Relaxed surfaces of Y2Ni2Bi (Cmmm)

Miller indices refer to the conventional cell with roughly a = 4.2 Å, b = 13.9 Å, c = 3.7 Å. A slab's termination, or an adsorbate's site, needn't be the most stable one. Unless it was free, the lattice is the bulk crystal's, which may come from another functional.

A (010) slab (4 Bi, 8 Ni and 8 Y atoms), relaxed in r2SCAN:
20
Lattice="5.542 0 0 0.6226 5.5069 0 0 0 29.1306" pbc="T T F"
Bi 2.771 0 7.84
Y 0 0 9.492
Y 3.082 2.753 9.492
Ni 2.771 0 10.521
Ni 0.311 2.753 10.575
Ni 4.325 1.388 11.718
Ni 1.839 4.118 11.718
Y 1.548 1.369 12.622
Y 4.617 4.138 12.622
Bi 4.315 1.379 14.565
Bi 1.85 4.128 14.565
Y 1.548 1.369 16.509
Y 4.617 4.138 16.509
Ni 4.325 1.388 17.413
Ni 1.839 4.118 17.413
Ni 2.771 0 18.609
Ni 0.311 2.753 18.556
Y 0 0 19.639
Y 3.082 2.753 19.639
Bi 2.771 0 21.291

A (010) slab with Cl added as an adsorbate (4 Bi, 1 Cl, 8 Ni and 8 Y atoms), relaxed in r2SCAN with the first 15 atoms held:
21
Lattice="5.542 0 0 0.6226 5.5069 0 0 0 29.1306" pbc="T T F"
Bi 2.771 0 6.59
Y 0 0 8.242
Y 3.082 2.753 8.242
Ni 2.771 0 9.271
Ni 0.311 2.753 9.325
Ni 4.325 1.388 10.468
Ni 1.839 4.118 10.468
Y 1.548 1.369 11.372
Y 4.617 4.138 11.372
Bi 4.315 1.379 13.315
Bi 1.85 4.128 13.315
Y 1.548 1.369 15.259
Y 4.617 4.138 15.259
Ni 4.325 1.388 16.163
Ni 1.839 4.118 16.163
Ni 0.311 2.753 17.31
Ni 2.771 0 17.361
Y 0 0 18.474
Y 3.082 2.753 18.474
Cl 0.311 2.753 19.582
Bi 2.771 0 20.046

A (010) slab with OH added as an adsorbate (4 Bi, 1 H, 8 Ni, 1 O and 8 Y atoms), relaxed in r2SCAN with the first 15 atoms held:
22
Lattice="5.542 0 0 0.6226 5.5069 0 0 0 29.1306" pbc="T T F"
Bi 2.771 0 6.59
Y 0 0 8.242
Y 3.082 2.753 8.242
Ni 2.771 0 9.271
Ni 0.311 2.753 9.325
Ni 4.325 1.388 10.468
Ni 1.839 4.118 10.468
Y 1.548 1.369 11.372
Y 4.617 4.138 11.372
Bi 4.315 1.379 13.315
Bi 1.85 4.128 13.315
Y 1.548 1.369 15.259
Y 4.617 4.138 15.259
Ni 4.325 1.388 16.163
Ni 1.839 4.118 16.163
Ni 0.398 2.831 17.36
Ni 3.35 5.468 17.369
Y 5.497 0.076 18.463
Y 3.153 2.699 18.463
O 5.294 2.253 19.164
H 5.64 2.562 20.01
Bi 3.303 5.426 20.087
